Relaxed structures: amorphous SiO2/HfO2 with an oxide layer of 75% Na and 25% Nb

Each slab has the added oxide between SiO2 below and HfO2 above. Learned potentials melted, quenched and relaxed it. DFT then relaxed only its middle, for up to 12 steps.

A slab (Hf24Na6Nb2O104Si24), relaxed in r2SCAN:
160
Lattice="10.5 0 0 0 10.5 0 0 0 28" pbc="T T F"
O 5.884 4.93 5.018
O 6.747 2.186 5.104
O 7.482 9.965 5.17
O 4.007 6.961 5.303
O 6.456 7.503 5.316
O 4.28 2.982 5.467
O 2.08 8.963 5.511
O 2.395 1.121 5.586
O 1.597 6.34 5.64
Si 5.82 3.424 5.674
O 1.711 3.65 5.67
Si 5.43 6.338 5.746
Si 7.099 0.85 5.971
Si 2.645 7.499 5.992
O 8.898 7.745 6.029
Si 7.484 8.54 5.982
Si 2.865 2.581 6.107
O 9.919 5.189 6.089
Si 1.023 4.974 6.281
Si 1.762 10.338 6.341
O 0.201 0.15 6.67
O 5.765 0.5 6.87
Si 9.241 6.435 6.919
O 8.332 1.097 6.99
O 6.34 3.605 7.215
O 5.428 6.012 7.361
O 7.07 8.876 7.53
O 7.943 5.783 7.61
O 2.886 7.628 7.597
O 3.097 2.569 7.706
Si 9.657 0.679 7.801
O 2.472 10.2 7.785
O 1.308 4.886 7.883
Si 6.574 5.019 7.997
O 10.321 6.966 8.04
Si 6.027 9.979 8.121
Si 3.154 8.936 8.518
O 10.076 2.051 8.595
O 4.735 9.194 8.649
Si 0.439 5.726 9.014
O 9.564 10.265 9.158
O 6.752 0.244 9.303
Si 3.221 2.57 9.308
O 6.564 4.808 9.6
O 4.363 3.611 9.737
O 10.132 4.441 9.712
Si 0.163 2.899 9.813
O 1.778 2.925 9.943
O 2.444 8.855 9.945
O 3.72 1.162 9.985
O 0.966 6.561 10.268
Si 5.76 3.759 10.557
Si 9.719 0.328 10.706
O 6.632 2.379 10.71
Si 6.803 0.774 10.809
O 10.177 1.874 11.003
O 8.231 0.22 11.411
Si 1.86 9.256 11.39
O 0.305 9.814 11.393
Si 4.052 0.778 11.544
O 5.553 0.122 11.627
Si 1.311 6.434 11.869
O 5.412 4.24 12.057
O 2.861 10.33 12.054
O 2.306 5.295 12.177
O 1.91 7.93 12.289
O 4.076 2.063 12.492
O 10.423 6.548 12.805
Na 2.069 3.308 13.128
O 8.609 4.599 13.06
Na 9.094 8.669 13.077
Na 4.206 5.867 13.208
Si 4.941 3.209 13.326
Si 9.804 5.374 13.786
O 6.331 2.716 13.986
O 0.567 4.479 14.273
O 6.368 5.993 14.306
O 3.968 3.844 14.37
O 1.172 1.891 14.708
Hf 7.398 4.361 14.678
Na 1.821 7.572 14.658
O 7.547 8.769 14.691
Na 6.51 0.538 14.813
O 10.066 9.884 14.872
O 8.959 2.93 15.218
O 9.107 5.839 15.2
O 3.964 6.763 15.197
O 2.359 9.657 15.154
Hf 5.931 7.61 15.413
O 5.021 9.409 15.481
Nb 1.035 0.268 15.675
Nb 0.109 3.285 15.785
Hf 8.71 9.23 16.266
Na 3.694 2.807 16.563
O 1.934 4.523 16.748
O 7.311 4.628 16.742
O 7.716 0.346 16.775
Hf 3.4 5.988 16.943
O 7.378 7.644 16.933
Hf 3.71 9.344 16.926
O 9.912 7.696 17.016
O 2.245 7.772 16.996
O 2.788 0.684 17.085
O 0.434 1.819 17.065
O 9.94 4.198 17.409
Hf 8.847 5.999 17.403
O 4.846 7.5 17.424
O 0.293 9.917 17.508
O 5.577 2.284 17.689
O 4.641 4.799 17.869
O 5.231 9.826 18.327
Hf 6.708 0.84 18.421
Hf 6.351 4.019 18.406
Hf 0.915 7.901 18.462
Hf 1.454 0.834 18.571
Hf 1.085 4.507 18.616
Hf 6.344 8.05 18.667
O 10.296 6.15 18.878
O 2.334 6.112 18.953
O 7.427 6.075 18.986
O 7.676 2.537 19.112
O 2.09 2.697 19.068
O 2.288 9.486 19.07
O 7.716 9.471 19.067
O 1.135 0.831 20.692
O 6.387 0.828 20.694
O 1.131 4.318 20.702
O 6.382 4.318 20.696
O 1.134 7.817 20.691
O 6.385 7.818 20.689
O 3.66 0.821 20.883
O 8.91 0.824 20.89
O 3.656 4.317 20.896
O 8.907 4.321 20.899
O 3.656 7.815 20.88
O 8.907 7.822 20.887
Hf 2.54 2.568 21.182
Hf 7.792 2.572 21.184
Hf 2.539 6.065 21.181
Hf 7.792 6.07 21.178
Hf 2.544 9.569 21.169
Hf 7.794 9.573 21.177
Hf 5.126 0.818 22.273
Hf 10.379 0.822 22.277
Hf 5.127 4.316 22.279
Hf 10.376 4.32 22.285
Hf 5.125 7.815 22.268
Hf 10.376 7.821 22.274
O 6.415 6.069 22.645
O 1.167 9.573 22.636
O 6.415 9.569 22.641
O 1.168 2.568 22.656
O 3.976 2.564 22.708
O 6.416 2.57 22.653
O 9.228 2.571 22.712
O 1.166 6.073 22.653
O 3.977 6.071 22.705
O 9.226 6.076 22.707
O 3.977 9.566 22.694
O 9.229 9.572 22.705

A slab (Hf24Na6Nb2O104Si24), relaxed in r2SCAN:
160
Lattice="10.5 0 0 0 10.5 0 0 0 29" pbc="T T F"
O 0.84 8.941 5.494
O 9.098 7.178 5.736
O 5.346 7.885 5.812
O 3.725 9.862 5.757
O 6.382 10.398 5.947
O 8.989 4.465 5.998
O 1.665 0.791 6.06
O 8.192 1.866 6.153
O 2.261 3.598 6.225
O 4.191 5.452 6.189
O 6.791 5.821 6.213
Si 2.143 9.735 6.198
Si 9.937 8.491 6.272
Si 5.168 9.394 6.38
O 8.937 9.77 6.362
Si 8.383 5.905 6.482
Si 5.375 6.476 6.611
Si 7.77 0.373 6.661
Si 1.586 2.216 6.822
Si 9.028 3.075 6.85
O 0.037 2.566 7.029
Si 2.922 4.879 7.016
O 1.899 6.135 7.255
O 2.336 8.826 7.559
O 10.449 7.977 7.727
Si 1.474 7.513 8.035
O 5.347 9.317 8.009
O 8.534 5.994 8.108
O 2.355 1.893 8.209
O 5.153 6.781 8.208
O 7.542 0.557 8.257
O 8.458 3.424 8.348
O 3.437 4.273 8.447
Si 5.214 8.133 9.123
Si 8.52 4.809 9.218
Si 2.932 2.97 9.262
O 1.72 7.285 9.594
Si 8.257 0.325 9.708
O 9.823 0.689 9.923
O 3.951 8.509 10.033
O 8.301 9.231 9.983
O 4.194 2.474 10.125
O 6.332 7.711 10.142
O 9.816 4.9 10.221
O 1.631 9.874 10.178
O 1.744 3.334 10.274
O 7.28 5.035 10.262
Na 5.079 4.877 10.408
Si 2.396 8.471 10.487
O 7.339 1.023 10.856
Si 0.381 0.025 11.013
Si 7.468 8.39 11.05
O 8.242 7.152 11.684
O 0.933 1.288 11.845
Si 4.45 2.304 11.769
Si 1.523 2.769 11.79
Si 7.437 5.702 11.808
Si 10.115 5.049 11.854
O 4.898 0.731 11.957
O 2.385 8.101 12.024
O 6.693 9.327 12.129
O 10.354 9.424 12.07
Si 6.506 0.467 12.152
O 5.55 3.304 12.245
O 0.324 6.401 12.294
O 0.483 3.799 12.431
O 3.004 2.707 12.461
O 8.612 4.813 12.541
O 6.087 5.944 12.556
Na 4.41 8.588 12.962
Hf 0.785 8.096 13.289
O 6.983 1.001 13.57
Na 4.413 4.735 13.716
Na 7.276 3.195 13.834
O 2.559 8.64 14.42
Na 6.817 7.208 14.571
O 2.446 0.899 14.887
O 4.578 6.642 14.89
O 0.065 6.989 14.929
O 0.405 9.683 14.998
O 7.944 9.044 15.087
O 5.156 9.333 15.134
Si 2.002 9.908 15.303
Hf 6.779 0.154 15.444
O 1.471 4.122 15.369
O 4.164 3.404 15.54
Nb 1.006 5.805 16.047
Nb 4.188 7.938 16.036
Hf 2.425 2.478 16.074
O 6.767 2.309 16.209
Hf 9.388 9.328 16.391
O 8.602 0.6 16.532
O 2.516 6.666 16.567
O 2.66 9.533 16.728
O 6.193 7.46 16.956
Hf 5.361 3.366 17.089
O 0.987 1.817 17.247
O 6.071 0.066 17.316
O 0.065 5.429 17.547
O 0.312 8.882 17.842
O 3.672 2.377 17.882
O 5.26 5.215 17.86
O 7.846 5.404 18.049
Si 6.495 6.262 18.084
O 4.12 8.014 18.073
O 8.126 8.85 18.07
Hf 7.708 1.362 18.3
Hf 5.896 9.017 18.619
O 8.971 2.94 18.66
Hf 2.336 8.968 18.748
O 6.07 2.616 18.933
Hf 0.243 1.839 19.032
Na 3.262 5.844 18.964
O 9.271 0.418 19.227
Hf 9.532 5.002 19.19
O 4.114 10.145 19.235
Hf 9.574 8.774 19.438
Hf 4.455 1.487 19.517
O 6.39 7.136 19.488
O 1.442 0.152 19.617
O 0.842 3.671 19.64
O 1.682 7.344 19.604
O 6.55 0.202 19.674
O 9.475 6.884 19.713
O 2.871 1.832 21.214
O 8.119 1.843 21.206
O 2.873 5.338 21.212
O 8.123 5.329 21.205
O 2.869 8.835 21.213
O 8.117 8.831 21.205
O 0.345 1.837 21.4
O 5.593 1.837 21.4
O 0.348 5.337 21.405
O 5.596 5.335 21.398
O 0.343 8.836 21.399
O 5.592 8.837 21.401
Hf 1.462 0.086 21.696
Hf 6.709 0.086 21.689
Hf 1.465 3.586 21.696
Hf 6.716 3.586 21.691
Hf 1.464 7.087 21.698
Hf 6.712 7.086 21.688
Hf 4.13 1.834 22.796
Hf 9.377 1.835 22.79
Hf 4.133 5.334 22.794
Hf 9.377 5.333 22.792
Hf 4.127 8.834 22.797
Hf 9.376 8.834 22.789
O 0.026 0.085 23.218
O 2.836 0.085 23.168
O 5.279 0.086 23.221
O 8.086 0.087 23.154
O 0.03 3.584 23.22
O 2.841 3.587 23.166
O 5.283 3.585 23.218
O 8.089 3.588 23.167
O 0.028 7.087 23.221
O 2.839 7.087 23.169
O 5.281 7.084 23.217
O 8.087 7.083 23.157

A slab (Hf24Na6Nb2O104Si24), relaxed in r2SCAN:
160
Lattice="10.5 0 0 0 10.5 0 0 0 29" pbc="T T F"
O 9.739 0.756 5.361
O 1.187 9.284 5.491
O 9.006 8.667 5.689
O 8.738 3.546 5.788
O 8.251 6.157 5.772
Si 10.173 9.781 5.947
O 2.245 6.961 6.148
O 3.973 8.956 6.09
O 6.047 0.08 6.206
Si 9.345 2.083 6.271
O 5.645 2.652 6.297
O 3.972 4.904 6.297
O 6.487 8.022 6.359
Si 2.411 8.58 6.362
Si 8.047 7.609 6.486
Si 8.325 4.835 6.709
O 3.032 2.526 6.815
Si 5.438 9.182 6.765
O 0.265 2.458 6.938
Si 4.377 3.445 6.929
Si 6.451 1.424 7.009
O 8.058 1.578 7.132
Si 2.793 5.747 7.076
O 1.712 4.614 7.548
Si 1.647 2.975 7.57
O 6.914 4.845 7.556
O 10.213 9.863 7.568
O 9.506 5.06 7.822
O 2.159 9.079 7.898
O 8.411 7.379 8.095
O 3.34 6.514 8.388
O 5.422 9.258 8.408
O 5.941 1.275 8.542
O 4.755 3.789 8.489
O 0.404 7.352 8.491
Si 0.667 8.96 8.512
Si 9.608 6.411 8.72
Si 6.05 4.673 8.937
O 1.731 2.239 8.999
O 5.634 6.132 9.536
Si 5.89 10.409 9.47
Si 4.06 6.531 9.834
O 7.193 4.077 9.98
O 0.6 9.52 10.001
O 7.259 9.981 10.092
O 9.767 3.193 10.163
O 9.205 5.891 10.196
Si 0.84 2.672 10.339
Na 7.403 7.81 10.494
O 3.888 7.957 10.525
Si 8.678 4.356 10.617
O 4.674 10.477 10.589
O 3.581 5.361 10.816
O 1.502 3.898 11.111
O 0.898 1.36 11.28
Si 0.999 10.228 11.389
Si 3.997 9.29 11.465
Na 8.079 0.331 11.806
Si 2.726 4.585 11.932
O 2.471 9.762 11.872
O 8.576 4.448 12.222
O 10.269 10.007 12.415
O 3.565 3.42 12.651
O 0.005 7.485 12.78
O 8.003 8.55 12.785
O 4.884 8.871 12.758
O 2.135 5.575 13.023
Si 9.568 8.721 13.233
O 6.666 6.087 13.306
O 5.668 2.35 13.598
Si 7.919 5.124 13.601
Na 10.476 1.758 13.717
O 8.22 1.217 13.765
Hf 6.264 8.011 13.914
Hf 0.518 6.031 14.046
Si 4.292 3.097 14.066
Si 7.115 2.243 14.3
O 9.005 5.99 14.401
O 7.643 3.782 14.511
O 0.241 4.011 14.765
O 9.673 9.196 14.778
O 4.631 4.438 14.911
O 3.362 2.148 14.998
O 6.909 9.25 15.27
O 5.062 7.142 15.436
O 1.071 7.07 15.576
O 6.873 1.607 15.772
Hf 8.361 10.441 15.815
O 9.735 1.73 16.016
Na 2.989 8.183 16.088
Nb 10.129 3.487 16.417
Nb 5.257 5.525 16.411
Hf 3.116 1.776 16.948
O 6.974 5.568 17.032
Hf 10.198 7.441 16.992
O 1.933 0.232 17.112
O 9.804 5.414 17.181
O 9.211 9.171 17.247
O 1.323 3.293 17.292
O 5.095 3.395 17.325
O 4.709 0.645 17.471
Hf 6.787 2.14 17.695
O 8.387 3.342 17.721
O 7.661 0.355 17.861
O 4.281 5.804 17.974
O 1.077 8.075 18.224
Hf 8.229 5.188 18.72
O 8.625 7.202 18.779
Hf 1.127 10.162 18.838
O 3.206 2.274 19.008
Hf 8.131 9.207 19.071
O 0.506 1.519 19.191
Hf 4.612 3.927 19.253
Hf 4.677 0.497 19.423
Hf 1.173 3.303 19.431
O 5.839 2.126 19.49
Na 3.532 7.234 19.649
O 6.439 4.782 19.74
O 10.003 4.594 19.776
O 6.243 9.767 19.818
O 2.891 9.977 19.8
O 2.769 4.645 19.9
O 9.833 9.714 19.86
Na 0.166 7.05 20.035
O 1.079 3.243 21.518
O 4.604 3.243 21.52
O 8.092 3.241 21.524
O 1.094 8.493 21.516
O 4.614 8.495 21.514
O 8.104 8.492 21.519
O 1.095 0.521 21.709
O 4.599 0.522 21.707
O 8.098 0.522 21.716
O 1.096 5.769 21.716
O 4.601 5.77 21.717
O 8.098 5.771 21.722
Hf 2.846 4.662 22.001
Hf 6.349 4.657 22.01
Hf 9.843 4.656 22.007
Hf 2.848 9.912 21.994
Hf 6.35 9.908 21.997
Hf 9.845 9.907 22
Hf 1.091 1.994 23.101
Hf 4.596 1.993 23.102
Hf 8.094 1.994 23.109
Hf 1.1 7.246 23.102
Hf 4.604 7.248 23.101
Hf 8.102 7.248 23.108
O 6.341 0.847 23.525
O 9.846 0.848 23.527
O 2.844 0.853 23.519
O 2.838 3.292 23.468
O 6.343 3.29 23.486
O 9.837 3.291 23.485
O 2.85 6.106 23.525
O 6.349 6.102 23.533
O 9.853 6.1 23.531
O 2.855 8.546 23.465
O 6.354 8.544 23.477
O 9.85 8.543 23.479

A slab (Hf24Na6Nb2O104Si24), relaxed in r2SCAN:
160
Lattice="10.5 0 0 0 10.5 0 0 0 28" pbc="T T F"
O 8.508 2.124 5.144
O 0.157 7.94 5.112
O 2.84 7.321 5.194
O 8 7.351 5.155
O 0.565 1.267 5.299
O 2.162 9.77 5.309
O 5.884 2.443 5.384
O 5.411 6.386 5.359
O 3.276 1.653 5.515
O 7.429 4.682 5.513
O 9.048 9.944 5.51
Si 1.643 8.293 5.692
Si 9.534 1 5.777
Si 7.337 3.072 5.818
Si 6.974 6.236 5.831
Si 9.2 8.319 5.761
Si 1.981 0.748 5.924
Si 3.934 6.487 6.054
Si 4.66 1.943 6.334
O 3.195 5.057 6.279
O 4.979 0.571 7.149
O 1.437 8.235 7.288
O 9.583 1.3 7.381
O 7.467 2.858 7.426
O 4.41 3.12 7.423
O 7.012 6.582 7.432
O 9.196 7.953 7.364
O 4.149 7.168 7.495
O 1.915 0.639 7.57
Si 3.121 4.091 7.567
O 1.792 3.168 7.699
O 7.395 0.229 7.996
Si 8.22 1.629 8.184
Si 5.835 0.018 8.402
Si 8.152 7.243 8.392
Si 1.863 1.843 8.661
O 5.586 8.963 8.728
O 3.414 4.875 8.933
Si 1.657 8.387 8.896
Si 4.502 7.752 8.956
Na 9.329 9.83 9.023
O 6.301 4.655 9.056
O 3.179 8.568 9.381
O 8.658 6.088 9.489
O 5.609 1.093 9.62
O 0.57 1.949 9.588
O 3.149 1.858 9.589
O 0.955 9.718 9.553
O 8.501 1.859 9.73
Si 4.912 4.903 9.67
O 0.979 7.157 9.682
O 7.931 8.271 9.693
O 4.831 6.59 10.049
Si 4.514 1.993 10.467
Na 7.855 4.076 10.495
Si 9.869 1.83 10.672
O 4.705 3.603 10.74
Si 8.388 7.086 10.812
O 9.927 0.268 11.241
Si 0.931 10.061 11.19
Si 0.849 7.133 11.353
O 9.793 3.058 11.619
Na 1.56 3.763 11.607
O 9.742 7.289 11.608
O 1.889 0.713 11.69
O 4.383 1.26 11.882
O 7.317 6.77 11.944
O 1.281 8.654 11.889
O 1.608 5.934 11.982
Na 3.668 6.566 12.61
Si 3.043 1.075 12.826
O 2.654 2.517 13.404
Na 9.034 2.775 13.607
Si 7.1 6.486 13.595
O 7.7 4.947 13.777
O 5.536 6.563 13.8
O 3.2 10.328 13.786
O 3.562 4.972 14.493
O 3.412 7.835 14.567
Na 9.295 9.031 14.697
O 7.823 7.337 14.754
O 0.646 10.452 14.766
O 0.284 2.836 14.895
Hf 2.031 3.763 14.938
O 0.713 7.85 14.976
Nb 2.138 9.158 15.049
O 7.562 2.857 15.262
Si 7.601 4.44 15.343
Hf 4.397 6.372 15.53
O 6.315 5.248 16.057
Hf 0.2 1.276 16.224
O 8.905 0.191 16.342
O 8.776 5.137 16.301
O 1.556 5.251 16.283
O 2.701 0.04 16.455
O 2.424 2.754 16.599
O 5.678 0.304 16.7
O 5.825 7.793 16.703
O 2.281 8.092 16.848
O 5.606 2.81 16.918
Nb 7.498 6.945 16.943
Hf 0.598 7.005 16.871
O 9.204 7.91 16.899
Hf 7.406 1.65 17.05
O 9.303 2.51 17.137
Hf 4.056 1.527 17.188
O 4.028 5.414 17.484
O 0.505 0.209 17.982
Hf 2.123 4.312 18.149
Hf 9.31 4.175 18.229
Hf 5.626 4.358 18.179
Hf 5.684 9.431 18.22
Hf 9.219 9.622 18.184
O 7.356 5.665 18.343
Hf 2.305 9.523 18.291
O 0.328 5.579 18.355
O 7.52 0.246 18.53
O 7.427 3.094 18.647
O 7.449 8.249 18.591
O 3.973 0.335 18.7
O 0.604 3.109 18.706
O 3.881 3.11 18.713
O 0.512 8.286 18.671
O 4.019 8.333 18.739
O 2.229 4.213 20.341
O 5.726 4.22 20.339
O 9.227 4.214 20.336
O 2.229 9.462 20.34
O 5.727 9.469 20.337
O 9.224 9.465 20.338
O 2.226 1.684 20.533
O 5.726 1.692 20.531
O 9.227 1.687 20.533
O 2.226 6.934 20.535
O 5.726 6.942 20.538
O 9.227 6.937 20.528
Hf 0.478 2.801 20.823
Hf 3.976 2.805 20.822
Hf 7.477 2.805 20.82
Hf 0.477 8.051 20.82
Hf 3.975 8.054 20.825
Hf 7.477 8.056 20.821
Hf 2.226 0.215 21.925
Hf 5.726 0.219 21.921
Hf 9.225 0.216 21.923
Hf 2.226 5.465 21.926
Hf 5.726 5.468 21.926
Hf 9.226 5.467 21.92
O 3.976 1.364 22.349
O 7.475 1.366 22.346
O 0.476 4.171 22.294
O 3.978 4.173 22.297
O 7.477 4.173 22.294
O 0.474 6.613 22.349
O 7.479 6.616 22.348
O 0.475 9.421 22.291
O 3.978 9.423 22.298
O 7.477 9.423 22.296
O 0.476 1.363 22.352
O 3.974 6.614 22.353

A slab (Hf24Na6Nb2O104Si24), relaxed in r2SCAN:
160
Lattice="10.5 0 0 0 10.5 0 0 0 29" pbc="T T F"
O 2.934 7.616 5.252
O 2.021 5.082 5.406
O 2.283 10.496 5.621
O 10.009 3.853 5.771
O 4.697 5.555 5.811
Si 3.159 6.142 5.936
O 1.854 2.555 6.026
O 7.084 4.106 6.027
Si 2.674 8.983 6.134
Si 1.091 3.98 6.204
O 6.705 0.15 6.385
Si 2.622 1.268 6.604
O 4.266 1.364 6.592
Si 8.585 3.684 6.618
O 9.384 10.019 6.581
Si 6.032 5.204 6.701
O 4.204 9.258 6.712
Si 5.177 0.056 6.991
O 8.49 2.088 6.961
O 6.965 6.523 6.954
O 1.292 8.655 6.966
Si 8.154 0.487 7.112
O 9.471 7.399 7.184
Si 10.236 8.835 7.377
O 2.877 6.383 7.524
O 1.141 4.42 7.771
O 8.774 4.814 7.798
Si 8.352 6.4 7.817
O 2.164 1.002 8.164
O 5.543 4.683 8.174
Si 2.068 5.465 8.587
O 5.476 10.496 8.554
O 8.065 0.122 8.69
O 10.206 9.215 8.958
O 3.176 4.444 9.216
O 8.012 6.763 9.345
Si 4.775 4.375 9.552
O 1.186 6.357 9.552
Si 2.345 1.017 9.773
Si 9.07 10.018 9.812
O 5.651 3.082 9.913
Na 9.476 3.148 9.913
Si 5.241 0.304 10.147
O 3.88 1.198 10.191
O 1.52 2.36 10.245
O 1.9 10.091 10.426
O 9.679 0.755 10.673
Si 8.317 7.302 10.846
O 8.39 8.926 10.775
O 6.45 1.032 10.936
O 4.737 5.15 10.989
Si 0.767 6.352 11.124
O 5.024 9.509 11.107
Si 6.527 2.642 11.238
O 9.704 6.617 11.302
O 7.984 3.152 11.469
O 1.003 4.769 11.548
Si 1.524 3.209 11.662
O 1.528 7.658 11.718
O 7.212 6.877 11.918
Si 1.756 9.275 11.852
O 3.031 3.27 12.19
Si 10.111 0.865 12.272
Si 4.374 4.24 12.315
O 0.455 2.283 12.496
O 5.573 3.133 12.528
O 0.517 10.031 12.569
Si 4.659 9.434 12.71
O 3.049 9.491 12.768
O 5.17 7.943 13.16
O 8.895 0.725 13.271
Si 6.768 7.476 13.374
O 4.094 5.184 13.524
O 7.767 8.646 13.823
O 5.266 10.421 13.827
Na 7.771 2.577 14.052
O 6.5 6.389 14.525
O 2.427 7.176 14.864
Hf 8.913 9.992 14.943
Hf 4.378 6.571 14.961
Na 4.223 2.913 15.136
O 0.063 5.783 15.287
O 10.399 8.797 15.381
O 2.402 1.089 15.678
Na 8.355 6.312 15.705
O 9.02 1.318 15.816
Hf 5.651 10.156 15.821
Nb 0.884 7.24 15.93
O 5.923 1.604 16.096
Na 0.624 3.784 16.099
O 4.634 8.365 16.102
O 4.321 5.072 16.151
O 7.512 9.502 16.376
Nb 2.469 1.199 17.423
O 9.069 3.873 17.403
O 4.449 0.025 17.523
O 3.698 2.675 17.546
O 9.783 7.04 17.531
O 2.024 7.407 17.52
Hf 9.163 1.802 17.725
O 0.818 2.107 17.837
O 1.867 4.529 17.839
Hf 3.573 8.548 17.943
O 9.787 10.362 18.005
Hf 5.559 1.887 18.135
Hf 3.861 4.833 18.084
O 4.659 6.737 18.318
Hf 8.672 8.671 18.29
O 2.028 9.979 18.317
O 7.494 6.812 18.459
O 7.425 1.49 18.567
Hf 8.983 5.37 18.619
O 5.572 3.804 18.892
O 6.96 9.236 19.41
Hf 1.397 3.592 19.58
Na 1.076 7.003 19.682
Hf 6.005 7.318 19.75
Hf 0.554 10.483 19.743
O 9.92 8.681 19.793
O 3.959 8.517 19.913
O 4.997 1.32 20.024
O 9.891 1.637 20.021
O 2.24 1.711 19.955
O 3.027 4.821 19.958
O 10.433 5.029 19.981
O 7.969 4.55 20.162
Hf 6.265 0.021 20.938
Hf 6.268 3.744 20.885
O 5.392 5.74 20.943
O 7.773 6.985 21.233
O 7.163 1.998 21.391
O 5.775 8.398 21.524
O 2.248 10.207 21.522
O 1.883 3.562 21.648
O 10.259 10.182 21.646
O 2.102 6.822 21.662
Hf 3.46 1.57 21.784
Hf 9.065 1.427 21.937
O 4.508 3.389 21.937
Hf 9.098 5.25 21.902
O 10.145 7.04 21.9
Hf 3.402 5.183 21.962
Hf 3.691 8.607 21.971
O 9.754 3.346 22.141
O 4.686 0.031 22.209
Hf 8.761 8.55 22.307
O 7.758 10.343 22.305
O 7.189 4.763 22.682
Hf 6.316 6.627 22.761
O 4.321 6.773 23.022
Hf 1.067 10.28 23.235
Hf 0.891 3.395 23.342
O 2.279 1.612 23.447
Hf 1.005 6.933 23.361
O 10.275 1.43 23.629
O 2.36 8.658 23.601
O 2.271 5.037 23.67
O 10.295 5.221 23.682
O 7.591 7.753 23.712
O 10.333 8.69 23.786

A slab (Hf24Na6Nb2O104Si24), relaxed in r2SCAN:
160
Lattice="10.5 0 0 0 10.5 0 0 0 29" pbc="T T F"
O 0.076 7.246 5.373
O 2.615 6.814 5.548
O 7.717 6.801 5.902
O 5.443 2.107 6.039
O 3.907 4.44 5.953
O 1.752 9.341 6.014
O 6.523 4.466 6.09
Si 1.427 7.761 6.124
O 3.986 0.092 6.199
O 5.176 6.732 6.191
Si 9.23 7.217 6.302
Si 3.738 6.014 6.381
O 6.92 10.473 6.385
Si 5.208 3.607 6.516
O 9.103 8.836 6.487
Si 5.449 0.635 6.719
Si 6.545 5.991 6.658
Si 2.524 10.424 6.946
O 1.488 1.186 7.172
Si 8.323 10.082 7.155
O 9.539 5.99 7.346
O 9.348 0.839 7.357
O 10.342 3.313 7.386
O 1.266 7.563 7.741
Si 0.108 1.765 7.867
O 3.376 6.123 7.966
O 5.057 3.62 8.133
Si 10.142 4.735 8.166
O 5.37 0.556 8.338
O 6.45 5.825 8.308
O 2.964 9.984 8.465
O 7.96 9.428 8.582
Si 2.001 6.512 8.737
O 1.083 5.178 8.777
Si 5.653 4.68 9.196
Si 4.172 0.146 9.344
O 0.164 1.713 9.487
O 9.16 4.59 9.462
O 8.364 7.079 9.629
Si 8.622 8.657 9.857
O 3.662 1.535 10.021
O 4.418 5.238 10.136
O 2.067 7.302 10.136
O 10.247 8.689 10.185
O 6.582 3.984 10.353
Si 8.98 5.845 10.469
O 4.615 9.647 10.514
Si 0.71 7.638 10.98
Si 0.185 1.635 11.144
O 10.385 6.261 11.128
O 7.782 9.066 11.156
Si 3.204 1.966 11.51
O 1.642 2.262 11.591
Si 4.146 4.945 11.712
O 9.603 2.742 11.781
O 8.032 5.622 11.761
O 10.408 0.276 11.855
Si 6.867 4.522 11.869
O 7.554 1.058 12.037
O 3.9 3.361 11.972
Si 4.442 9.789 12.122
O 3.012 5.902 12.311
Si 7.442 10 12.412
O 3.688 0.709 12.473
O 5.559 5.278 12.479
O 1.238 7.905 12.514
O 3.706 8.491 12.675
Si 8.439 2.204 12.768
O 5.885 9.717 12.804
O 7.341 3.426 12.935
Si 2.69 7.312 13.082
O 8.215 9.534 13.725
Na 0.069 9.577 13.655
Na 6.982 7.557 13.988
O 8.797 1.829 14.301
O 2.762 7.045 14.642
Na 7.742 4.065 15.241
Na 0.868 3.389 15.271
Hf 8.292 0.246 15.497
O 5.705 7.721 15.768
O 9.796 9.595 15.837
Na 4.751 1.583 15.916
O 9.741 4.709 15.924
O 5.695 4.883 15.892
Na 0.762 6.504 15.882
O 6.343 10.404 15.907
Hf 4.202 6.145 15.993
O 2.743 4.682 16.11
Nb 5.808 8.989 17.132
O 8.505 0.739 17.432
O 3.866 7.963 17.373
O 1.05 3.034 17.542
O 7.729 3.198 17.509
O 0.938 8.251 17.646
O 7.724 8.663 17.566
O 4.349 10.481 17.648
O 4.354 2.956 17.652
O 0.999 0.297 17.779
Hf 9.484 4.442 17.822
O 7.784 5.734 17.767
O 0.92 5.497 17.894
O 4.276 5.516 17.911
Hf 9.753 9.588 17.921
Nb 2.515 4.2 18.036
Hf 6.099 4.344 17.991
Hf 2.558 9.482 18.166
O 5.871 8.134 19.004
Hf 7.88 1.745 19.149
Hf 4.508 1.58 19.213
Hf 0.847 1.738 19.207
Hf 7.762 7.108 19.187
O 9.631 2.874 19.266
Hf 0.779 6.94 19.269
Hf 4.245 6.962 19.314
O 9.546 8.123 19.337
O 2.635 2.865 19.459
O 6.136 2.913 19.454
O 6.207 0.43 19.616
O 2.577 8.135 19.645
O 2.701 0.348 19.693
O 9.65 0.34 19.671
O 2.59 5.536 19.678
O 6.074 5.669 19.686
O 9.572 5.655 19.655
O 7.87 1.518 21.349
O 0.877 6.77 21.332
O 4.36 6.771 21.333
O 7.87 6.764 21.33
O 0.874 1.523 21.351
O 4.364 1.522 21.351
O 0.872 4.24 21.544
O 4.372 4.241 21.544
O 7.871 4.236 21.535
O 0.875 9.494 21.534
O 4.37 9.495 21.534
O 7.872 9.491 21.527
Hf 2.622 0.114 21.831
Hf 6.122 0.108 21.826
Hf 9.623 0.108 21.827
Hf 2.622 5.358 21.822
Hf 6.122 5.352 21.818
Hf 9.622 5.351 21.818
Hf 0.872 2.771 22.938
Hf 4.372 2.771 22.937
Hf 7.872 2.769 22.934
Hf 0.874 8.018 22.918
Hf 4.37 8.02 22.919
Hf 7.872 8.017 22.913
O 2.621 1.476 23.314
O 6.122 1.473 23.304
O 9.622 1.471 23.306
O 2.62 6.725 23.297
O 6.12 6.724 23.284
O 9.623 6.721 23.286
O 6.124 9.164 23.345
O 9.621 9.161 23.343
O 2.622 3.92 23.357
O 6.125 3.917 23.356
O 9.618 3.916 23.355
O 2.622 9.168 23.35
